Relaxed surfaces of BeSe (P63mc)

Miller indices refer to the conventional cell with roughly a = 3.6 Å, c = 6.0 Å. A slab's termination, or an adsorbate's site, needn't be the most stable one. Unless it was free, the lattice is the bulk crystal's, which may come from another functional.

A (11-20) slab with CO added as an adsorbate (10 Be, 1 C, 1 O and 10 Se atoms), relaxed in r2SCAN with the first 12 atoms held:
22
Lattice="6.0039 0 0 0 6.3039 0 0 0 21.1791" pbc="T T F"
Se 5.218 2.056 5.603
Se 2.216 4.248 5.603
Be 3.178 2.416 6.129
Be 0.176 3.888 6.129
Se 2.202 1.04 7.506
Be 5.947 1.083 7.459
Be 2.945 5.221 7.459
Se 5.204 5.264 7.506
Be 2.954 2.093 9.34
Se 5.207 2.094 9.34
Se 2.205 4.21 9.34
Be 5.955 4.211 9.34
Se 2.21 1.042 11.16
Be 5.956 1.076 11.21
Be 2.938 5.219 11.203
Se 5.195 5.265 11.17
Be 0.168 3.904 12.548
Be 3.062 2.239 12.836
Se 5.266 2.051 13.089
Se 2.209 4.27 13.062
C 2.523 1.482 14.372
O 2.28 1.118 15.409

A (11-20) slab (10 Be and 10 Se atoms), relaxed in r2SCAN with the first 12 atoms held:
20
Lattice="6.0039 0 0 0 6.3039 0 0 0 21.1791" pbc="T T F"
Se 5.218 2.056 5.603
Se 2.216 4.248 5.603
Be 3.178 2.416 6.129
Be 0.176 3.888 6.129
Se 2.202 1.04 7.506
Be 5.947 1.083 7.459
Be 2.945 5.221 7.459
Se 5.204 5.264 7.506
Be 2.954 2.093 9.34
Se 5.207 2.094 9.34
Se 2.205 4.21 9.34
Be 5.955 4.211 9.34
Se 2.201 1.04 11.174
Be 5.945 1.082 11.219
Be 2.944 5.222 11.219
Se 5.204 5.263 11.175
Be 3.177 2.417 12.551
Be 0.176 3.888 12.552
Se 5.217 2.058 13.074
Se 2.215 4.248 13.075
